Relaxed structures from a DFT study of the intrinsic stacking fault on (111) in a random fcc Cu0.833Zn0.167 alloy

They can include metastable forms and reference structures, such as a clean host or a free molecule. Learned potentials proposed many of the starting structures, and made any amorphous part.

The alloy (Cu60Zn12), relaxed in r2SCAN:
72
Lattice="7.6555 -4.4199 0 0 8.8398 0 1.2759 0.7367 12.5064" pbc="T T T"
Cu 5.09 -1.463 1.039
Cu 3.829 0.731 1.049
Cu 6.369 0.733 1.043
Cu 5.111 2.926 1.049
Cu 7.664 2.926 1.046
Cu 1.25 5.147 1.035
Zn 3.792 5.137 0.999
Zn 6.416 5.155 1.046
Cu 2.541 7.379 1.041
Cu 7.653 -1.456 1.053
Cu 1.298 0.735 1.06
Cu 2.558 2.929 1.061
Cu 7.677 -2.934 3.143
Cu 3.813 -0.714 3.128
Cu 6.366 -0.723 3.104
Cu 2.556 1.474 3.129
Cu 5.085 1.474 3.113
Cu 7.625 1.475 3.106
Cu 1.278 3.666 3.113
Cu 3.831 3.674 3.137
Cu 6.385 3.684 3.124
Zn 2.491 5.909 3.15
Cu 1.259 8.125 3.133
Zn 5.122 5.92 3.186
Cu 6.384 -2.211 5.234
Cu 2.546 0.005 5.207
Cu 5.084 -0.002 5.204
Zn 7.651 -0.041 5.178
Cu 1.293 2.192 5.209
Cu 3.81 2.203 5.207
Zn 6.354 2.24 5.204
Cu 2.558 4.407 5.217
Cu 5.102 4.425 5.223
Cu 7.659 4.44 5.218
Cu 1.262 6.655 5.221
Cu 3.813 6.653 5.229
Cu 5.111 -1.457 7.287
Cu 7.671 -1.489 7.292
Cu 1.286 0.737 7.285
Cu 3.824 0.733 7.283
Cu 6.364 0.742 7.292
Cu 2.557 2.93 7.294
Cu 5.093 2.931 7.294
Cu 7.654 2.969 7.297
Zn 1.264 5.175 7.328
Zn 3.865 5.165 7.305
Cu 6.4 5.166 7.293
Cu 2.553 7.39 7.29
Cu 7.674 -2.949 9.362
Cu 3.819 -0.738 9.37
Zn 6.384 -0.738 9.382
Cu 2.565 1.467 9.354
Cu 5.091 1.468 9.378
Cu 7.656 1.474 9.395
Cu 1.29 3.676 9.384
Cu 3.832 3.677 9.38
Zn 6.381 3.678 9.382
Cu 2.56 5.9 9.399
Cu 5.107 5.903 9.389
Cu 1.292 8.083 9.36
Zn 1.296 0.684 11.426
Cu 5.095 -1.465 11.459
Cu 7.652 -1.467 11.47
Cu 3.847 0.73 11.468
Cu 6.38 0.742 11.481
Cu 5.118 2.94 11.484
Cu 7.663 2.924 11.476
Zn 2.573 2.968 11.472
Cu 1.265 5.163 11.47
Cu 3.825 5.156 11.45
Cu 6.381 5.153 11.456
Cu 2.568 7.345 11.467

The alloy (Cu60Zn12), relaxed in r2SCAN:
72
Lattice="7.6557 -4.42 0 0 8.8401 0 -1.276 0.7367 12.5083" pbc="T T T"
Cu 6.385 -0.729 1.049
Cu 1.279 8.098 1.048
Zn 3.81 -0.757 1.056
Cu 0.006 1.472 1.053
Cu 2.538 1.481 1.065
Zn 5.122 1.505 1.061
Cu 1.253 3.669 1.074
Cu 3.814 3.687 1.076
Cu 6.409 3.68 1.071
Cu 0.017 5.889 1.059
Cu 2.539 5.882 1.076
Cu 5.103 5.89 1.063
Zn 6.367 -2.184 3.141
Cu -0.005 4.425 3.139
Cu 2.542 4.408 3.128
Cu 5.105 4.403 3.13
Cu 1.283 6.619 3.138
Cu 3.815 6.627 3.139
Cu 2.562 0.009 3.155
Cu 5.095 0.018 3.156
Cu 1.285 2.215 3.155
Cu 3.821 2.221 3.156
Cu 6.385 2.196 3.163
Zn 0.03 8.81 3.151
Cu 2.544 -1.459 5.21
Cu 5.099 -1.459 5.226
Cu 1.288 0.742 5.246
Cu 6.361 0.733 5.238
Cu 3.828 0.76 5.212
Cu -0.006 2.932 5.239
Cu 2.547 2.935 5.228
Cu 5.117 2.932 5.225
Zn 3.844 5.137 5.193
Cu 6.405 5.141 5.231
Zn 1.237 5.15 5.224
Cu -0.005 7.363 5.251
Zn 5.161 -2.967 7.318
Zn 3.812 -0.671 7.286
Cu 6.392 -0.728 7.314
Cu 0.022 1.469 7.32
Cu 2.547 1.499 7.311
Cu 5.117 1.491 7.311
Cu 1.262 3.672 7.305
Cu 3.842 3.663 7.294
Cu 6.397 3.662 7.321
Cu -0.004 5.891 7.328
Cu 2.55 5.904 7.308
Cu 1.264 8.108 7.312
Zn 3.83 -2.162 9.432
Cu 6.398 -2.203 9.41
Cu 2.53 0.021 9.399
Cu 5.118 0.023 9.396
Cu 1.261 2.191 9.393
Cu 3.837 2.193 9.39
Cu 6.383 2.209 9.392
Cu -0.017 4.414 9.393
Zn 2.535 4.375 9.35
Cu 5.117 4.404 9.4
Cu 1.257 6.641 9.392
Cu -0.004 8.838 9.392
Cu 6.4 -3.68 11.478
Cu 5.12 -1.457 11.494
Cu 1.264 0.745 11.469
Cu 3.825 0.729 11.467
Cu 6.361 0.739 11.476
Cu -0.005 2.941 11.485
Cu 2.542 2.932 11.47
Cu 5.121 2.931 11.467
Zn 3.871 5.14 11.535
Zn 1.222 5.165 11.511
Cu -0.012 7.384 11.473
Cu 2.534 7.376 11.487

The alloy (Cu60Zn12), relaxed in r2SCAN:
72
Lattice="7.6557 -4.42 0 0 8.8401 0 0 -1.4734 12.5079" pbc="T T T"
Cu 2.537 -1.466 1.045
Cu 1.288 0.744 1.04
Cu 3.814 0.734 1.045
Cu 0 7.384 1.037
Cu 6.397 -3.677 1.067
Zn 5.086 -1.503 1.061
Zn 6.39 0.758 1.05
Cu 0.019 2.941 1.052
Cu 2.551 2.935 1.064
Cu 5.093 2.94 1.074
Cu 3.811 5.147 1.073
Cu 1.271 5.157 1.059
Zn 7.644 -4.391 3.139
Cu 2.561 0.008 3.145
Cu 5.097 0.015 3.15
Cu 1.271 2.213 3.134
Cu 3.821 2.2 3.123
Cu 6.387 2.208 3.14
Cu 2.558 4.404 3.134
Cu 5.093 4.432 3.128
Zn 1.303 6.6 3.147
Cu 3.834 -2.208 3.155
Cu 6.372 -2.19 3.157
Cu 0.004 4.401 3.156
Cu 6.374 -3.669 5.223
Cu 2.566 -1.467 5.241
Cu 7.635 -1.476 5.236
Cu 5.101 -1.446 5.213
Cu 1.27 0.724 5.237
Cu 3.824 0.727 5.23
Cu 6.393 0.724 5.226
Zn 2.51 2.944 5.221
Zn 5.116 2.936 5.189
Cu 1.271 5.155 5.247
Cu 3.816 5.173 5.212
Cu 0.028 7.354 5.231
Zn 5.085 -2.882 7.277
Cu 1.3 -0.742 7.317
Cu 3.821 -0.712 7.315
Cu 6.393 -0.72 7.311
Cu 0.011 1.481 7.311
Cu 2.537 1.463 7.302
Cu 5.12 1.455 7.294
Cu 1.27 3.682 7.322
Cu 3.824 3.693 7.301
Zn 6.439 3.662 7.316
Cu 0.018 5.872 7.318
Cu 2.537 5.9 7.31
Zn 3.813 2.161 9.348
Cu 3.806 -2.194 9.398
Cu 6.392 -2.191 9.396
Cu 0.024 0.003 9.409
Cu 2.541 -0.021 9.398
Cu 5.114 -0.017 9.392
Cu 1.259 2.204 9.386
Cu 6.396 2.196 9.401
Cu 0.001 4.419 9.391
Cu 2.531 4.427 9.383
Zn 5.104 4.462 9.427
Cu 1.273 6.627 9.395
Cu 6.405 -3.675 11.483
Cu 2.546 -1.474 11.473
Cu 5.092 -1.478 11.464
Cu 7.64 -1.474 11.463
Cu 1.277 0.726 11.478
Cu 3.826 0.718 11.478
Cu 6.387 0.724 11.461
Zn 5.151 2.927 11.539
Zn 2.503 2.951 11.502
Cu 1.263 5.17 11.466
Cu 3.803 5.168 11.481
Cu 0.027 7.369 11.476

The alloy (Cu60Zn12), relaxed in r2SCAN:
72
Lattice="7.6557 -4.42 0 0 8.8401 0 1.276 0.7367 12.51" pbc="T T T"
Cu 7.677 -1.458 1.028
Cu 1.289 0.741 1.03
Cu 3.816 0.738 1.046
Zn 6.39 0.766 1.049
Cu 7.657 2.962 1.033
Cu 2.543 7.366 1.033
Zn 5.089 -1.501 1.053
Cu 2.554 2.938 1.063
Cu 5.092 2.94 1.072
Cu 3.818 5.142 1.072
Cu 1.277 5.173 1.064
Cu 6.402 5.152 1.065
Zn 7.67 -2.9 3.109
Cu 3.83 -0.73 3.142
Cu 6.378 -0.72 3.144
Cu 2.57 1.478 3.132
Cu 5.093 1.472 3.147
Cu 7.653 1.466 3.144
Cu 1.293 3.703 3.131
Cu 3.828 3.672 3.135
Cu 6.369 3.662 3.126
Cu 2.554 5.888 3.13
Cu 5.094 5.886 3.138
Zn 1.293 8.075 3.13
Cu 5.092 -1.462 5.209
Cu 7.66 -1.456 5.215
Cu 1.306 0.727 5.221
Cu 3.834 0.735 5.23
Cu 6.372 0.761 5.211
Cu 2.537 2.926 5.224
Cu 5.095 2.929 5.224
Cu 7.661 2.93 5.23
Zn 3.778 5.149 5.223
Zn 6.377 5.133 5.214
Cu 1.253 5.157 5.23
Cu 2.554 7.369 5.241
Zn 7.715 -2.971 7.309
Cu 3.813 -0.731 7.311
Zn 6.361 -0.673 7.274
Cu 2.577 1.468 7.315
Cu 5.094 1.496 7.314
Cu 7.667 1.487 7.313
Cu 1.287 3.691 7.312
Cu 3.811 3.668 7.295
Cu 6.393 3.659 7.296
Cu 2.542 5.894 7.321
Cu 5.095 5.904 7.305
Cu 1.292 8.082 7.318
Zn 5.087 4.37 9.342
Zn 6.382 -2.166 9.42
Cu 2.549 -0.002 9.392
Cu 5.082 0.016 9.397
Cu 7.666 0.019 9.397
Cu 1.299 2.213 9.403
Cu 3.817 2.189 9.397
Cu 6.39 2.192 9.388
Cu 2.538 4.416 9.382
Cu 7.67 4.405 9.402
Cu 1.275 6.632 9.391
Cu 3.806 6.64 9.383
Cu 5.084 -1.461 11.478
Cu 7.68 -1.465 11.48
Cu 1.303 0.739 11.475
Cu 3.825 0.737 11.473
Cu 6.369 0.734 11.463
Cu 2.554 2.938 11.476
Cu 5.105 2.928 11.48
Cu 7.661 2.935 11.465
Zn 6.427 5.139 11.537
Cu 1.263 5.161 11.459
Zn 3.779 5.166 11.505
Cu 2.538 7.384 11.467

The alloy (Cu60Zn12), relaxed in r2SCAN:
72
Lattice="7.6557 -4.42 0 0 8.8401 0 -1.276 0.7367 12.5084" pbc="T T T"
Zn 5.086 -1.502 1.049
Cu 1.285 0.741 1.03
Cu 3.815 0.737 1.048
Zn 6.392 0.766 1.047
Cu 0.016 2.955 1.034
Cu 0.004 7.379 1.026
Cu 2.542 7.366 1.034
Cu 6.397 -3.687 1.061
Cu 2.549 2.935 1.062
Cu 5.093 2.939 1.072
Cu 3.818 5.14 1.074
Cu 1.276 5.169 1.067
Cu 3.837 -0.732 3.14
Cu 6.373 -0.721 3.14
Zn -0.007 1.506 3.134
Cu 2.563 1.477 3.127
Cu 5.096 1.475 3.143
Cu 1.276 3.693 3.121
Cu 3.822 3.672 3.123
Cu 6.382 3.664 3.112
Cu -0.001 5.886 3.145
Cu 2.561 5.886 3.128
Cu 5.096 5.889 3.14
Zn 1.295 8.073 3.126
Cu 3.828 -2.201 5.208
Cu 6.387 -2.189 5.222
Cu 0.011 -0.002 5.225
Cu 2.544 0.011 5.212
Cu 5.114 0.007 5.204
Cu 1.277 2.204 5.224
Cu 3.825 2.187 5.213
Cu 6.391 2.193 5.217
Cu -0.015 4.422 5.216
Zn 2.519 4.415 5.218
Zn 5.14 4.385 5.185
Cu 1.267 6.634 5.232
Zn 5.144 -2.963 7.304
Cu 1.267 -0.73 7.31
Zn 3.817 -0.673 7.273
Cu 6.389 -0.725 7.305
Cu 0.019 1.47 7.311
Cu 2.541 1.497 7.313
Cu 5.12 1.49 7.303
Cu 1.247 3.673 7.296
Cu 3.843 3.664 7.288
Cu 6.406 3.66 7.315
Cu 0.002 5.889 7.311
Cu 2.545 5.908 7.305
Zn 2.532 4.369 9.339
Zn 3.826 -2.164 9.42
Cu 6.399 -2.205 9.395
Cu 2.531 0.015 9.397
Cu 5.115 0.022 9.391
Cu 1.262 2.191 9.4
Cu 3.836 2.193 9.386
Cu 6.38 2.211 9.39
Cu -0.017 4.416 9.386
Cu 5.116 4.406 9.391
Cu 1.253 6.639 9.385
Cu -0.004 8.84 9.394
Cu 6.403 -3.68 11.469
Cu 5.128 -1.462 11.473
Cu 1.272 0.736 11.47
Cu 3.817 0.735 11.459
Cu 6.365 0.74 11.458
Cu -0.002 2.937 11.474
Cu 2.549 2.927 11.481
Cu 5.107 2.936 11.458
Zn 3.87 5.139 11.528
Zn 1.226 5.164 11.502
Cu -0.013 7.382 11.464
Cu 2.531 7.377 11.48

The alloy (Cu60Zn12), relaxed in r2SCAN:
72
Lattice="7.6557 -4.42 0 0 8.8401 0 0 -1.4734 12.5081" pbc="T T T"
Cu 2.545 -1.474 1.03
Zn 5.087 -1.501 1.04
Cu 1.285 0.742 1.033
Cu 0.013 2.953 1.031
Cu 0.003 7.38 1.031
Cu 6.396 -3.689 1.054
Cu 3.814 0.738 1.051
Zn 6.389 0.767 1.053
Cu 2.547 2.937 1.059
Cu 5.094 2.942 1.066
Cu 3.817 5.139 1.064
Cu 1.275 5.168 1.062
Cu 5.093 -2.949 3.132
Zn 7.647 -2.916 3.131
Zn 1.299 -0.766 3.124
Cu 3.838 -0.732 3.138
Cu 6.371 -0.72 3.143
Cu 2.562 1.476 3.133
Cu 5.094 1.479 3.146
Cu 7.655 1.466 3.148
Cu 1.273 3.692 3.119
Cu 3.821 3.674 3.118
Cu 6.378 3.669 3.115
Cu 2.56 5.884 3.119
Cu 3.819 -2.194 5.2
Cu 6.377 -2.193 5.214
Cu 0.026 -0.013 5.214
Cu 2.562 0 5.219
Cu 5.104 0.012 5.203
Cu 7.637 0.001 5.216
Cu 1.275 2.2 5.22
Cu 3.822 2.199 5.211
Cu 6.388 2.197 5.212
Zn 2.511 4.42 5.211
Zn 5.121 4.404 5.192
Cu 1.271 6.63 5.224
Zn 6.454 -3.682 7.299
Cu 2.536 -1.477 7.299
Zn 5.087 -1.442 7.303
Cu 1.309 0.737 7.297
Cu 3.824 0.735 7.271
Cu 6.385 0.75 7.295
Cu 5.114 2.934 7.293
Cu 0.019 2.966 7.298
Cu 2.546 2.952 7.295
Cu 1.264 5.165 7.308
Cu 3.816 5.162 7.293
Cu 0.016 7.351 7.303
Zn 3.807 2.163 9.34
Cu 3.806 -2.199 9.398
Cu 6.389 -2.19 9.398
Cu 0.024 -0.011 9.393
Cu 2.545 -0.022 9.392
Cu 5.113 0.003 9.395
Cu 1.253 2.2 9.381
Cu 6.4 2.208 9.39
Cu 0.001 4.425 9.383
Cu 2.528 4.427 9.374
Zn 5.1 4.455 9.384
Cu 1.277 6.625 9.392
Cu 6.402 -3.678 11.465
Cu 2.55 -1.473 11.473
Cu 5.091 -1.473 11.461
Cu 7.638 -1.469 11.462
Cu 1.272 0.726 11.475
Cu 3.822 0.719 11.485
Cu 6.388 0.727 11.462
Zn 5.148 2.929 11.517
Zn 2.499 2.953 11.492
Cu 1.264 5.172 11.468
Cu 3.809 5.162 11.467
Cu 0.028 7.369 11.473

The alloy (Cu60Zn12), relaxed in r2SCAN:
72
Lattice="7.6557 -4.42 0 0 8.8401 0 1.276 0.7367 12.5081" pbc="T T T"
Zn 5.087 -1.498 1.036
Cu 7.665 -1.467 1.034
Cu 1.285 0.737 1.034
Zn 6.388 0.77 1.047
Cu 7.658 2.958 1.032
Cu 6.395 5.148 1.044
Cu 2.545 7.364 1.032
Cu 3.812 0.741 1.053
Cu 2.543 2.929 1.059
Cu 5.095 2.947 1.057
Cu 3.82 5.142 1.06
Cu 1.27 5.169 1.067
Zn 7.645 -2.918 3.124
Cu 3.836 -0.73 3.136
Cu 6.369 -0.719 3.14
Cu 2.56 1.475 3.137
Cu 5.094 1.484 3.139
Cu 7.654 1.466 3.148
Cu 1.272 3.689 3.122
Cu 3.818 3.673 3.108
Cu 6.379 3.668 3.111
Cu 2.558 5.882 3.118
Cu 5.095 5.891 3.12
Zn 1.301 8.07 3.125
Cu 6.374 -2.197 5.209
Cu 2.564 0.003 5.227
Cu 5.102 0.024 5.196
Cu 7.639 -0.001 5.219
Cu 1.272 2.197 5.225
Cu 3.823 2.2 5.209
Cu 6.39 2.197 5.21
Zn 2.512 4.417 5.211
Zn 5.118 4.402 5.179
Cu 7.682 4.405 5.212
Cu 1.273 6.629 5.228
Cu 3.819 6.644 5.19
Cu 7.668 -1.463 7.293
Zn 5.086 -1.404 7.266
Cu 1.301 0.73 7.298
Cu 3.823 0.766 7.291
Cu 6.393 0.755 7.291
Cu 2.542 2.938 7.292
Cu 5.114 2.926 7.283
Cu 7.676 2.925 7.297
Zn 6.443 5.132 7.305
Cu 1.272 5.158 7.308
Cu 3.824 5.166 7.291
Cu 2.542 7.37 7.292
Cu 7.686 -2.938 9.39
Cu 3.808 -0.715 9.38
Cu 6.397 -0.715 9.384
Cu 2.543 1.454 9.377
Cu 5.114 1.453 9.379
Cu 7.655 1.473 9.375
Zn 3.811 3.633 9.363
Cu 1.267 3.686 9.371
Cu 6.389 3.658 9.381
Cu 2.533 5.905 9.378
Zn 5.107 5.934 9.39
Cu 1.272 8.102 9.378
Cu 5.092 -1.457 11.46
Cu 7.667 -1.469 11.458
Cu 1.303 0.733 11.469
Cu 3.831 0.74 11.466
Cu 6.371 0.744 11.458
Cu 2.534 2.928 11.471
Cu 5.105 2.93 11.481
Cu 7.665 2.938 11.452
Zn 6.428 5.141 11.49
Cu 1.253 5.154 11.454
Zn 3.772 5.158 11.526
Cu 2.542 7.38 11.468
